Relaxed structures from a DFT study of OH adsorbed on Ru/Si-terminated CsCl-type RuSi(110)

They can include metastable forms and reference structures, such as a clean host or a free molecule. Learned potentials proposed many of the starting structures, and made any amorphous part.

A slab (HORu32Si32), relaxed in rev-vdW-DF2 with the first 32 atoms held:
66
Lattice="10.1525 0 0 -3.3842 9.5719 0 0 0 22.5" pbc="T T F"
Ru 0.846 1.196 6
Si 3.384 1.196 6
Ru 5.922 1.196 6
Si 8.46 1.196 6
Si 0 3.59 6
Ru 2.538 3.59 6
Si 5.076 3.59 6
Ru 7.614 3.59 6
Ru -0.846 5.982 6
Si 1.692 5.982 6
Ru 4.23 5.982 6
Si 6.768 5.982 6
Si -1.692 8.375 6
Ru 0.846 8.375 6
Si 3.384 8.375 6
Ru 5.922 8.375 6
Si 0 0 8.072
Ru 2.538 0 8.072
Si 5.076 0 8.072
Ru 7.614 0 8.072
Ru -0.846 2.393 8.072
Si 1.692 2.393 8.072
Ru 4.23 2.393 8.072
Si 6.768 2.393 8.072
Si -1.692 4.786 8.072
Ru 0.846 4.786 8.072
Si 3.384 4.786 8.072
Ru 5.922 4.786 8.072
Ru -2.538 7.179 8.072
Si 0 7.179 8.072
Ru 2.538 7.179 8.072
Si 5.076 7.179 8.072
Ru 4.211 5.956 10.042
Ru 5.94 8.404 10.044
Ru 0.854 1.206 10.092
Ru 5.924 1.195 10.088
Ru 2.534 3.581 10.094
Ru 7.615 3.594 10.088
Ru -0.846 5.983 10.087
Ru 0.85 8.378 10.088
Si 3.381 1.199 10.187
Si 8.46 1.193 10.18
Si 0.004 3.587 10.185
Si 5.076 3.592 10.181
Si 1.696 5.984 10.181
Si 6.734 6.006 10.202
Si -1.695 8.374 10.18
Si 3.417 8.352 10.204
Ru 4.238 2.396 12.127
Ru 9.299 2.386 12.124
Ru 0.849 4.792 12.126
Ru 5.908 4.807 12.13
Ru 2.56 7.172 12.132
Ru 7.591 7.183 12.129
Ru -0.85 9.563 12.126
Ru 4.243 9.551 12.132
Si 5.07 0.003 12.243
Si -1.688 4.781 12.243
Si 1.692 2.392 12.254
Si 6.769 2.395 12.266
Si 3.42 4.836 12.267
Si -0.002 7.176 12.266
Si 6.731 9.518 12.269
Si 5.076 7.185 12.936
O 5.025 7.227 14.609
H 5.713 6.721 15.076

A slab (HORu32Si32), relaxed in rev-vdW-DF2 with the first 32 atoms held:
66
Lattice="10.1525 0 0 -3.3842 9.5719 0 0 0 22.5" pbc="T T F"
Ru 0.846 1.196 6
Si 3.384 1.196 6
Ru 5.922 1.196 6
Si 8.46 1.196 6
Si 0 3.59 6
Ru 2.538 3.59 6
Si 5.076 3.59 6
Ru 7.614 3.59 6
Ru -0.846 5.982 6
Si 1.692 5.982 6
Ru 4.23 5.982 6
Si 6.768 5.982 6
Si -1.692 8.375 6
Ru 0.846 8.375 6
Si 3.384 8.375 6
Ru 5.922 8.375 6
Si 0 0 8.072
Ru 2.538 0 8.072
Si 5.076 0 8.072
Ru 7.614 0 8.072
Ru -0.846 2.393 8.072
Si 1.692 2.393 8.072
Ru 4.23 2.393 8.072
Si 6.768 2.393 8.072
Si -1.692 4.786 8.072
Ru 0.846 4.786 8.072
Si 3.384 4.786 8.072
Ru 5.922 4.786 8.072
Ru -2.538 7.179 8.072
Si 0 7.179 8.072
Ru 2.538 7.179 8.072
Si 5.076 7.179 8.072
Ru 5.904 1.169 10.043
Ru 7.634 3.616 10.043
Ru 0.844 1.196 10.088
Ru 2.54 3.591 10.088
Ru -0.84 5.992 10.093
Ru 4.23 5.98 10.088
Ru 0.839 8.367 10.093
Ru 5.922 8.379 10.088
Si 3.387 1.197 10.181
Si 8.427 1.22 10.203
Si -0.003 3.587 10.181
Si 5.111 3.565 10.202
Si 1.688 5.985 10.185
Si 6.768 5.98 10.181
Si -1.688 8.373 10.187
Si 3.385 8.379 10.181
Ru 2.54 0.009 12.127
Ru 7.602 0.019 12.132
Ru 4.254 2.387 12.13
Ru 9.283 2.398 12.132
Ru 0.842 4.778 12.125
Ru 5.935 4.765 12.13
Ru 2.544 7.184 12.125
Ru 7.606 7.173 12.127
Si 3.379 4.789 12.243
Si -3.378 9.567 12.243
Si 5.113 0.052 12.267
Si 1.694 2.395 12.266
Si 8.423 4.733 12.268
Si -0.001 7.179 12.253
Si 5.074 7.176 12.266
Si 6.772 2.391 12.936
O 6.825 2.348 14.609
H 6.126 2.836 15.078

A slab (HORu32Si32), relaxed in rev-vdW-DF2 with the first 32 atoms held:
66
Lattice="10.1525 0 0 -3.3842 9.5719 0 0 0 22.5" pbc="T T F"
Ru 0.846 1.196 6
Si 3.384 1.196 6
Ru 5.922 1.196 6
Si 8.46 1.196 6
Si 0 3.59 6
Ru 2.538 3.59 6
Si 5.076 3.59 6
Ru 7.614 3.59 6
Ru -0.846 5.982 6
Si 1.692 5.982 6
Ru 4.23 5.982 6
Si 6.768 5.982 6
Si -1.692 8.375 6
Ru 0.846 8.375 6
Si 3.384 8.375 6
Ru 5.922 8.375 6
Si 0 0 8.072
Ru 2.538 0 8.072
Si 5.076 0 8.072
Ru 7.614 0 8.072
Ru -0.846 2.393 8.072
Si 1.692 2.393 8.072
Ru 4.23 2.393 8.072
Si 6.768 2.393 8.072
Si -1.692 4.786 8.072
Ru 0.846 4.786 8.072
Si 3.384 4.786 8.072
Ru 5.922 4.786 8.072
Ru -2.538 7.179 8.072
Si 0 7.179 8.072
Ru 2.538 7.179 8.072
Si 5.076 7.179 8.072
Ru 0.846 1.212 10.138
Ru 5.936 1.185 10.085
Ru 2.523 3.585 10.138
Ru 7.605 3.588 10.076
Ru -0.848 5.992 10.076
Ru 4.225 5.977 10.088
Ru 0.861 8.366 10.085
Ru 5.926 8.382 10.088
Si 3.416 1.173 10.174
Si 8.454 1.2 10.202
Si -0.011 3.597 10.169
Si 5.081 3.589 10.162
Si 1.685 5.987 10.203
Si 6.763 5.986 10.179
Si -1.69 8.372 10.162
Si 3.386 8.374 10.175
Ru 4.292 2.401 12.121
Ru 9.23 2.474 12.121
Ru 0.742 4.829 12.123
Ru 5.912 4.774 12.12
Ru -2.531 7.194 12.12
Ru 2.57 7.183 12.133
Ru -0.833 9.513 12.122
Ru 4.237 9.54 12.132
Si 3.381 4.809 12.236
Si 8.392 4.835 12.213
Si 6.746 9.57 12.238
Si 5.071 0.004 12.277
Si 1.896 2.25 12.256
Si 6.8 2.382 12.303
Si 0.021 7.152 12.303
Si 5.097 7.165 12.258
O 0.977 2.914 13.588
H 1.255 2.753 14.512

A slab (HORu32Si32), relaxed in rev-vdW-DF2 with the first 32 atoms held:
66
Lattice="10.1525 0 0 -3.3842 9.5719 0 0 0 22.5" pbc="T T F"
Ru 0.846 1.196 6
Si 3.384 1.196 6
Ru 5.922 1.196 6
Si 8.46 1.196 6
Si 0 3.59 6
Ru 2.538 3.59 6
Si 5.076 3.59 6
Ru 7.614 3.59 6
Ru -0.846 5.982 6
Si 1.692 5.982 6
Ru 4.23 5.982 6
Si 6.768 5.982 6
Si -1.692 8.375 6
Ru 0.846 8.375 6
Si 3.384 8.375 6
Ru 5.922 8.375 6
Si 0 0 8.072
Ru 2.538 0 8.072
Si 5.076 0 8.072
Ru 7.614 0 8.072
Ru -0.846 2.393 8.072
Si 1.692 2.393 8.072
Ru 4.23 2.393 8.072
Si 6.768 2.393 8.072
Si -1.692 4.786 8.072
Ru 0.846 4.786 8.072
Si 3.384 4.786 8.072
Ru 5.922 4.786 8.072
Ru -2.538 7.179 8.072
Si 0 7.179 8.072
Ru 2.538 7.179 8.072
Si 5.076 7.179 8.072
Ru 0.829 1.17 10.043
Ru 2.559 3.617 10.043
Ru 5.921 1.197 10.088
Ru 7.617 3.591 10.088
Ru -0.846 5.981 10.088
Ru 4.237 5.993 10.093
Ru 0.846 8.379 10.088
Ru 5.916 8.368 10.093
Si 3.351 1.22 10.203
Si 8.463 1.198 10.181
Si 0.035 3.565 10.202
Si 5.073 3.588 10.181
Si 1.692 5.98 10.18
Si 6.764 5.986 10.185
Si -1.691 8.379 10.181
Si 3.388 8.373 10.187
Ru 2.525 0.02 12.132
Ru 7.617 0.008 12.127
Ru -0.823 2.387 12.13
Ru 4.207 2.397 12.132
Ru 0.859 4.764 12.129
Ru 5.919 4.778 12.125
Ru -2.533 7.184 12.125
Ru 2.529 7.173 12.127
Si 8.455 4.79 12.243
Si 1.698 9.567 12.242
Si 0.037 0.053 12.268
Si 6.769 2.395 12.266
Si 3.347 4.734 12.268
Si -0.002 7.175 12.266
Si 5.074 7.179 12.253
Si 1.692 2.386 12.936
O 1.749 2.346 14.609
H 1.056 2.844 15.078

A slab (HORu32Si32), relaxed in rev-vdW-DF2 with the first 32 atoms held:
66
Lattice="10.1525 0 0 -3.3842 9.5719 0 0 0 22.5" pbc="T T F"
Ru 0.846 1.196 6
Si 3.384 1.196 6
Ru 5.922 1.196 6
Si 8.46 1.196 6
Si 0 3.59 6
Ru 2.538 3.59 6
Si 5.076 3.59 6
Ru 7.614 3.59 6
Ru -0.846 5.982 6
Si 1.692 5.982 6
Ru 4.23 5.982 6
Si 6.768 5.982 6
Si -1.692 8.375 6
Ru 0.846 8.375 6
Si 3.384 8.375 6
Ru 5.922 8.375 6
Si 0 0 8.072
Ru 2.538 0 8.072
Si 5.076 0 8.072
Ru 7.614 0 8.072
Ru -0.846 2.393 8.072
Si 1.692 2.393 8.072
Ru 4.23 2.393 8.072
Si 6.768 2.393 8.072
Si -1.692 4.786 8.072
Ru 0.846 4.786 8.072
Si 3.384 4.786 8.072
Ru 5.922 4.786 8.072
Ru -2.538 7.179 8.072
Si 0 7.179 8.072
Ru 2.538 7.179 8.072
Si 5.076 7.179 8.072
Ru 0.865 1.225 10.043
Ru 5.903 8.35 10.043
Ru 5.926 1.198 10.088
Ru 2.546 3.599 10.093
Ru 7.615 3.588 10.088
Ru -0.845 5.987 10.088
Ru 4.225 5.974 10.094
Ru 0.845 8.376 10.088
Si 3.382 1.196 10.18
Si 8.494 1.173 10.203
Si -0.001 3.586 10.181
Si 5.073 3.592 10.187
Si 1.696 5.98 10.185
Si 6.769 5.986 10.181
Si -1.727 8.4 10.202
Si 3.387 8.378 10.181
Ru 2.515 0.005 12.13
Ru -0.834 2.373 12.132
Ru 4.227 2.384 12.127
Ru 0.839 4.78 12.125
Ru 5.93 4.791 12.127
Ru 2.542 7.186 12.125
Ru 7.6 7.2 12.13
Ru 4.252 9.567 12.132
Si 6.762 2.397 12.243
Si 0.005 7.175 12.243
Si 1.655 2.34 12.269
Si -1.691 4.789 12.266
Si 3.385 4.785 12.253
Si 5.113 7.232 12.266
Si 1.691 9.57 12.266
Si -0.002 0.005 12.937
O 10.095 0.046 14.61
H -2.746 9.126 15.079
